Relaxed structures: amorphous La80Hf20 oxide

A learned potential made each cell by melting and quenching, and DFT then relaxed it at 0 K.

A cell of the glass, with its volume free (Hf8La30O61), relaxed in r2SCAN+rVV10:
99
Lattice="11.8167 0 0 0 11.8167 0 0 0 11.8167" pbc="T T T"
La 10.397 11.488 0.02
La 8.978 7.454 0.427
O 7.865 11.333 0.471
O 5.013 10.752 0.614
La 0.294 4.419 0.847
O 3.923 1.64 1.068
O 1.457 11.231 1.298
O 10.372 9.304 1.419
O 9.831 3.959 1.521
La 6.097 0.818 1.627
O 3.92 4.257 1.598
O 10.96 6.679 1.606
O 7.149 8.813 1.554
La 3.259 9.663 1.633
O 1.365 2.493 1.8
O 4.411 7.35 1.835
O 7.054 3.074 1.857
O 1.5 8.056 1.978
O 10.124 0.363 2.285
Hf 3.165 2.627 2.789
Hf 11.51 8.345 2.872
La 8.639 10.255 2.942
O 7.329 6.334 3.029
La 9.093 2.193 3.093
Hf 5.934 7.922 3.064
La 0.486 0.55 3.213
La 5.72 4.559 3.337
La 9.767 5.495 3.362
O 5.009 2.062 3.462
O 7.463 0.339 3.551
La 2.598 6.534 3.638
O 4.5 9.451 3.567
O 11.53 10.16 3.842
O 0.306 5.325 3.949
O 3.116 4.253 4.023
O 9.939 7.807 4.057
O 2.284 1.628 4.407
O 11.135 2.299 4.414
O 7.04 9.059 4.43
O 4.892 6.773 4.528
O 1 8.018 4.609
La 6.19 1.541 5.386
O 8.461 2.336 5.399
La 1.268 3.636 5.36
O 5.936 3.906 5.564
O 9.472 5.39 5.619
Hf 0.706 9.751 5.621
La 8.252 7.617 5.85
La 4.941 9.743 5.813
O 0.32 11.738 5.885
O 2.093 5.743 6.207
La 11.61 6.555 6.229
O 2.551 10.115 6.281
La 10.329 1.259 6.441
O 4.702 0.188 6.651
La 2.349 0.646 6.818
La 4.44 5.739 6.762
La 7.953 4.134 6.946
O 11.394 8.855 6.924
O 6.774 6.147 7.129
O 3.053 2.97 7.401
O 8.012 9.165 7.532
O 4.896 8.362 7.638
O 11.807 2.445 7.763
O 6.79 2.029 7.87
O 9.401 6.855 8.014
O 0.064 5.694 8.288
O 9.843 0.544 8.647
La 4.63 1.9 8.714
O 9.298 3.754 8.88
La 10.057 9.179 8.85
O 3.844 5.732 9.039
La 6.955 7.553 8.975
La 1.887 4.559 9.086
O 3.057 0.169 9.199
La 4.014 9.754 9.336
Hf 10.179 5.634 9.402
La 7.669 0.656 9.546
Hf 10.717 2.32 9.573
O 6.053 10.832 9.813
O 3.24 2.977 10.479
O 11.348 4.115 10.474
O 10.658 7.3 10.459
O 11.51 10.029 10.46
O 8.446 5.872 10.621
O 8.319 9.044 10.603
O 5.576 8.261 10.729
O 0.076 1.367 10.884
O 9.197 1.809 10.929
O 6.103 2.06 10.984
O 2.873 8.801 11.106
O 1.738 5.837 11.344
La 2.172 0.804 11.414
O 5.793 4.855 11.392
La 4.057 6.533 11.412
La 0.688 8.138 11.496
La 8.019 3.765 11.594
Hf 6.616 9.852 11.567
Hf 4.667 3.279 11.795

A cell of the glass, with its volume free (Hf7La30O59), relaxed in r2SCAN+rVV10:
96
Lattice="11.5893 0 0 0 11.5893 0 0 0 11.5893" pbc="T T T"
O 5.952 0.195 0.209
O 9.735 6.903 0.192
Hf 10.663 1.98 0.254
Hf 11.559 7.721 0.439
O 3.88 6.198 0.482
O 5.056 9.1 0.623
O 2.965 11.392 0.742
O 3.049 3.241 0.803
O 2.079 8.437 0.835
O 8.704 2.453 0.904
La 7.631 7.83 0.928
O 10.303 0.283 1.528
La 5.314 4.605 1.501
La 0.775 10.862 1.508
Hf 4.698 10.927 1.54
O 0.505 6.022 1.553
La 7.94 0.128 1.682
La 9.817 4.735 1.72
Hf 3.829 7.805 1.783
O 11.533 2.821 1.946
O 7.655 5.577 1.869
O 11.419 8.643 2.283
O 5.32 6.769 2.692
O 7.826 9.264 2.792
O 5.865 0.205 2.949
La 2.08 3.273 3.142
O 4.148 9.591 3.052
O 2.578 7.41 3.371
O 4.287 4.06 3.529
Hf 0.516 6.89 3.464
O 10.112 6.453 3.694
La 10.446 1.673 3.766
O 9.421 3.806 3.818
La 9.91 9.548 3.916
O 3.053 1.432 4.027
O 0.381 11.048 3.999
O 8.819 0.101 4.146
La 7.728 5.833 4.238
O 1.141 5.226 4.312
La 5.303 2.044 4.513
La 2.28 9.556 4.542
La 6.334 9.79 4.583
La 4.242 6.145 4.878
O 0.493 2.589 5.144
O 0.293 8.225 5.069
O 6.408 7.471 5.334
O 6.637 4.08 5.41
La 10.825 4.653 5.592
O 6.389 0.19 5.746
O 8.742 9.417 5.991
O 3.272 7.919 6.108
La 1.985 1.199 6.203
O 3.331 10.728 6.289
O 4.147 1.986 6.506
O 8.788 5.773 6.515
O 3.228 5.057 6.599
La 8.541 0.511 6.686
O 9.464 2.808 6.666
La 11.043 9.223 7.114
Hf 7.778 4.062 7.187
La 7.525 7.757 7.409
Hf 3.71 9.181 7.57
O 5.713 9.374 7.571
O 10.615 11.439 7.708
La 5.292 0.392 7.772
O 6.876 2.34 7.775
O 11.509 5.025 7.919
La 1.933 6.345 7.927
La 4.465 3.713 7.97
O 6.318 5.4 7.983
O 1.56 9.005 8.043
O 1.749 2.046 8.457
La 11.061 2.601 8.594
O 9.697 8.186 8.582
O 7.621 11.273 8.821
O 8.707 4.087 9.076
O 3.692 7.819 9.134
O 3.784 10.669 9.237
O 3.076 4.972 9.441
O 4.855 1.912 9.531
La 9.998 5.969 9.475
La 5.232 6.224 9.964
La 9.753 10.676 9.979
O 9.627 1.415 10.125
O 6.963 7.754 10.146
La 6.177 9.975 10.149
La 7.296 2.447 10.24
O 0.702 6.862 10.311
La 2.215 9.318 10.305
La 2.898 1.505 10.603
O 11.177 3.764 10.86
O 6.073 4.269 10.955
O 0.604 0.83 11.182
O 11.51 9.565 11.157
La 1.805 4.902 11.374
O 8.171 10.035 11.57

A cell of the glass, with its volume free (Hf8La30O61), relaxed in r2SCAN+rVV10:
99
Lattice="11.6829 0 0 0 11.6829 0 0 0 11.6829" pbc="T T T"
O 5.844 0.657 0.123
O 1.927 2.052 0.276
O 4.663 3.123 0.47
La 10.385 3.31 0.611
O 3.353 5.579 0.578
La 11.457 9.161 0.625
O 10.668 6.872 0.781
O 7.564 7.806 0.758
O 1.774 8.049 0.924
La 5.53 6.698 1.137
O 4.422 8.738 1.089
La 6.819 2.78 1.357
O 10.239 1.155 1.561
O 0.608 4.52 1.692
La 0.896 0.604 1.771
La 5.345 10.766 1.845
O 3.575 0.635 1.945
O 7.643 10.67 1.879
La 2.888 3.844 2.144
O 9.144 4.294 2.36
O 10.035 9.898 2.375
O 5.503 4.734 2.559
Hf 9.121 0.125 2.781
O 1.375 10.27 2.774
La 10.865 6.016 2.875
La 2.804 8.433 2.881
La 8.025 8.541 3.083
O 7.733 1.59 3.334
O 5.686 7.609 3.445
O 1.603 2.203 3.506
O 0.901 7.448 3.745
O 5.329 11.078 4.116
O 9.779 7.658 4.224
La 3.033 0.33 4.374
O 2.276 4.831 4.38
La 11.376 9.586 4.492
O 10.025 11.539 4.465
La 8.748 3.681 4.636
La 5.364 5.446 4.68
O 10.699 2.548 4.889
Hf 0.802 3.419 4.89
O 3.115 9.72 5.065
O 4.221 2.038 5.277
O 11.454 5.23 5.305
O 7.66 5.778 5.372
La 6.411 1.118 5.49
O 6.589 3.452 5.487
Hf 1.422 6.529 5.49
O 7.691 9.179 5.536
O 3.474 6.929 5.579
La 5.267 9.053 5.631
O 1.031 11.302 5.62
La 8.943 7.28 6.398
O 0.884 8.409 6.379
La 10.9 0.765 6.526
O 1.171 2.74 6.689
O 8.513 0.652 6.821
O 10.024 9.915 6.9
Hf 2.205 10.129 6.914
O 6.097 10.803 7.006
O 5.687 7.063 7.202
La 3.459 2.594 7.31
Hf 8.097 10.388 7.317
O 3.345 0.103 7.355
O 1.685 5.973 7.424
O 8.986 3.75 7.591
La 6.826 4.455 7.614
O 4.36 4.763 7.705
Hf 3.548 6.69 7.652
O 3.523 8.806 7.836
O 6.197 2.193 8.125
La 11.42 4.433 8.298
O 10.187 6.563 8.355
O 7.85 8.533 8.405
O 0.897 10.677 8.367
La 11.268 8.715 8.581
O 10.917 1.84 8.902
La 5.221 11.654 9.013
La 8.546 1.882 9.074
Hf 6.121 7.685 9.06
O 7.82 11.28 9.234
O 4.192 6.893 9.635
O 3.717 1.991 9.683
O 1.839 4.392 9.73
La 1.237 0.826 9.755
O 6.882 6.038 9.856
O 1.068 7.96 10.098
La 3.988 4.41 10.234
O 5.725 9.338 10.153
O 10.716 4.77 10.515
La 9.167 6.551 10.621
O 9.793 8.887 10.573
La 3.138 8.916 10.699
O 3.406 11.236 10.689
La 7.852 9.937 11.145
O 8.254 2.932 11.32
La 1.1 5.981 11.411
O 0.484 11.209 11.421
Hf 3.857 1.317 11.68

A cell of the glass, with its volume free (Hf7La30O59), relaxed in r2SCAN+rVV10:
96
Lattice="11.5434 0 0 0 11.5434 0 0 0 11.5434" pbc="T T T"
O 8.494 4.101 0.171
O 4.704 10.045 0.202
La 2.314 0.179 0.288
O 5.648 5.456 0.465
O 10.829 8.256 0.552
O 6.494 1.218 0.757
La 4.763 2.956 0.768
La 1.619 7.922 1.031
La 10.104 2.559 1.118
O 8.247 6.973 1.088
La 6.088 7.964 1.15
O 2.861 4.448 1.534
O 11.488 4.429 1.739
O 0.499 1.228 1.758
O 1.747 10.057 1.876
O 3.454 1.448 1.977
O 9.771 10.647 2.123
La 7.415 4.828 2.222
O 3.688 7.921 2.285
La 7.625 0.255 2.41
La 9.49 8.238 2.577
O 7.237 9.342 2.676
La 1.756 2.891 2.803
O 8.561 2.366 2.989
O 5.373 3.65 3.052
O 6.164 6.6 3.051
O 0.308 6.984 3.162
La 3.766 10.07 3.199
La 4.111 5.753 3.272
La 0.229 11.1 3.377
Hf 10.966 5.205 3.67
O 9.104 5.743 3.667
O 5.734 0.083 3.834
O 11.166 3.249 4.252
O 2.395 0.966 4.592
La 4.572 1.954 4.598
O 1.897 9.71 4.568
O 2.442 4.057 4.9
La 6.984 9.716 4.903
O 9.316 8.746 5.05
La 9.167 2.22 5.318
La 1.194 7.589 5.336
O 10.955 0.478 5.424
O 3.462 6.579 5.437
O 4.683 9.46 5.422
O 8.143 0.102 5.609
O 10.976 5.787 5.653
La 0.996 2.236 6.012
O 6.568 5.882 6.131
La 8.733 6.672 6.161
O 4.496 3.502 6.642
La 2.75 10.686 6.567
Hf 2.953 5.012 6.7
O 4.432 0.771 6.816
O 7.35 2.842 6.901
La 4.969 7.714 6.935
O 0.398 9.071 6.898
La 10.039 10.375 6.853
O 7.226 8.522 7.139
Hf 6.14 4.4 7.316
O 10.49 2.611 7.392
O 1.567 6.371 7.376
La 6.612 0.483 7.458
O 1.74 0.837 7.82
O 1.839 3.675 7.8
La 11.275 4.927 8.023
O 4.428 5.678 8.024
O 9.057 5.462 8.198
O 3.237 8.901 8.205
O 8.339 10.724 8.479
La 3.513 2.149 8.754
La 0.912 8.406 9.025
Hf 7.386 9.063 9.139
O 5.547 10.291 9.086
La 11.429 1.431 9.275
O 6.451 4.551 9.29
O 11.205 10.559 9.277
O 6.6 1.462 9.482
La 8.367 3.147 9.6
O 9.126 8.231 9.617
O 5.827 7.699 9.759
O 0.372 6.352 10.129
Hf 4.058 8.983 10.08
O 10.829 3.729 10.153
Hf 4.926 5.714 10.173
O 3.753 4.08 10.311
O 1.654 2.128 10.574
O 4.187 1.014 10.681
O 2.185 9.517 10.692
Hf 5.957 0.004 10.803
O 3.472 7.122 10.763
O 9.633 1.156 10.877
La 9.624 6.32 10.874
La 1.477 4.446 11.079
O 7.407 10.025 11.092
La 9.785 10.269 11.069

A cell of the glass, with its volume free (Hf8La30O61), relaxed in r2SCAN+rVV10:
99
Lattice="11.7239 0 0 0 11.7239 0 0 0 11.7239" pbc="T T T"
Hf 2.237 9.851 0.005
O 7.175 2.813 0.34
O 3.827 11.063 0.273
O 4.729 6.232 0.412
La 8.47 5.607 0.616
Hf 6.682 0.85 0.821
La 2.73 1.448 0.943
La 10.609 0.527 0.984
La 5.149 3.982 1.043
La 11.174 7.868 1.545
O 7.674 7.677 1.623
O 6.582 10.594 1.553
La 0.499 4.254 1.654
O 5.087 1.431 1.849
O 10.352 5.722 1.826
O 1.449 6.43 1.803
O 2.13 9.544 1.9
O 3.074 3.496 2.031
O 8.31 0.884 2.067
O 10.385 10.134 2.089
O 10.557 2.619 2.3
O 7.005 4.824 2.465
O 1.065 0.989 2.59
La 4.39 10.499 2.669
La 5.943 6.953 2.986
La 8.374 3.017 3.135
O 4.118 8.281 3.54
La 8.233 10.603 3.471
La 0.757 10.449 3.702
O 0.213 8.179 3.821
Hf 11.623 2.024 3.996
O 1.063 3.891 3.97
La 1.976 6.673 4.086
O 10.679 0.27 4.321
O 5.998 10.724 4.397
La 3.183 3.167 4.663
O 2.985 10.846 4.72
O 4.396 5.346 4.979
O 6.715 7.651 4.982
O 10.101 3.067 5.051
O 7.223 3.173 5.207
O 9.111 9.664 5.437
O 8.334 0.61 5.458
O 1.207 1.812 5.52
O 0.333 6.09 5.678
La 4.551 9.064 5.744
La 10.766 7.903 5.943
La 6.003 0.777 5.992
O 0.12 10.276 6.07
La 6.978 5.523 6.192
Hf 10.076 11.309 6.231
O 2.805 7.464 6.288
Hf 8.691 2.529 6.506
O 3.922 1.721 6.589
La 0.241 4.006 6.57
O 2.596 4.265 6.717
La 2.111 0.021 6.77
Hf 3.872 5.839 6.949
O 8.715 6.994 7.035
La 7.511 8.983 7.2
O 5.441 7.249 7.34
O 10.111 1.308 7.361
O 5.958 10.713 7.392
O 8.519 4.217 7.603
O 3.335 9.954 7.666
O 7.277 1.791 7.882
O 5.354 4.613 7.864
O 9.332 10.402 8.045
O 11.3 7.885 8.276
La 1.948 8.284 8.353
La 3.431 2.988 8.639
O 11.315 4.788 8.578
O 1.024 2.514 8.679
O 0.73 10.882 8.783
O 3.14 6.233 8.891
La 9.58 6.135 9.047
La 8.736 0.515 9.322
La 4.804 10.727 9.519
O 2.978 0.799 9.567
La 6.932 3.509 9.57
O 6.54 8.921 9.661
Hf 0.949 0.821 9.839
La 5.376 6.901 9.769
La 10.853 9.464 9.893
Hf 11.468 3.554 10.131
O 7.319 5.73 10.147
O 10.69 1.474 10.263
O 3.43 8.762 10.384
O 4.736 3.454 10.525
O 6.627 0.272 10.619
O 9.668 4.2 10.698
O 0.836 4.936 11.107
O 9.582 7.718 11.067
O 9.35 10.843 11.13
O 0.87 8.364 11.199
La 2.461 6.47 11.443
O 1.004 2.346 11.487
O 0.879 11.308 11.533
La 7.734 9.238 11.671

A cell of the glass, with its volume free (Hf7La30O59), relaxed in r2SCAN+rVV10:
96
Lattice="11.6988 0 0 0 11.6988 0 0 0 11.6988" pbc="T T T"
O 0.879 9.462 0.138
O 3.948 7.877 0.179
O 9.637 8.876 0.255
O 6.447 11.319 0.362
O 7.004 8.046 0.614
La 10.828 10.864 0.846
O 0.459 1.249 0.937
La 8.875 6.765 1.347
La 1.991 7.814 1.414
La 5.237 9.446 1.414
Hf 1.678 3.87 1.524
O 2.823 5.441 1.479
La 10.15 2.63 1.631
O 7.971 3.498 1.637
O 9.06 0.495 1.829
La 6.706 1.403 1.78
La 2.364 0.095 2.023
La 5.258 5.675 1.971
O 0.052 4.353 2.49
O 3.053 9.626 2.464
O 2.669 2.512 2.559
O 4.582 0.72 2.99
O 7.376 6.024 3.101
O 4.964 7.651 3.133
O 11.203 10.382 3.121
O 10.127 7.236 3.208
O 6.698 10.197 3.308
O 5.347 3.868 3.572
O 1.199 7.69 3.663
O 9.868 2.162 4.078
Hf 4.068 2.495 4.078
Hf 11.085 8.647 4.139
La 9.085 11.596 4.139
O 7.151 1.287 4.218
La 7.812 3.837 4.173
La 7.137 7.974 4.385
Hf 5.647 11.408 4.557
La 11.616 5.503 4.667
La 3.371 8.331 4.707
O 9.364 9.326 5.076
O 4.044 10.468 5.304
O 2.765 2.932 5.483
O 4.866 1.38 5.583
O 9.591 4.603 5.566
O 11.443 7.62 5.893
O 5.367 7.9 5.901
O 6.81 10.896 6.127
O 0.483 0.388 6.21
O 2.868 5.931 6.22
La 10.799 2.366 6.277
O 7.832 6.693 6.335
O 7.003 3.835 6.43
O 0.471 4.171 6.431
La 2.846 0.464 6.841
La 5.298 5.741 7.031
La 6.783 1.455 7.074
Hf 2.389 4.017 7.2
La 9.34 8.216 7.24
O 9.248 0.767 7.394
Hf 8.524 5.014 7.355
La 1.503 7.335 7.618
O 2.875 9.198 7.557
La 5.352 9.589 7.579
La 11.341 11.1 8.049
O 4.92 0.21 8.09
O 2.374 2.265 8.239
O 9.321 3.383 8.273
O 4.086 4.353 8.348
O 9.997 6.148 8.325
O 11.303 8.835 8.473
O 1.456 5.141 8.697
O 4.388 7.111 8.816
O 7.107 5.403 8.855
O 7.709 8.828 8.871
O 11.353 1.811 9.004
O 1.688 11.311 9.031
Hf 9.344 1.534 9.395
O 7.282 1.552 9.467
La 11.071 4.422 9.64
La 2.836 9.477 10.103
O 5.28 9.794 10.083
La 6.16 7.319 10.187
O 1.671 7.354 10.204
O 9.811 11.411 10.209
La 1.548 1.522 10.308
La 3.216 5.488 10.28
La 5.102 0.593 10.368
La 11.122 7.84 10.498
La 7.175 3.761 10.739
La 7.913 10.079 10.78
O 9.517 2.815 10.962
O 1.441 3.788 11.258
O 5.624 5.389 11.407
O 10.255 5.858 11.394
O 3.135 11.659 11.595
O 5.597 2.434 11.688
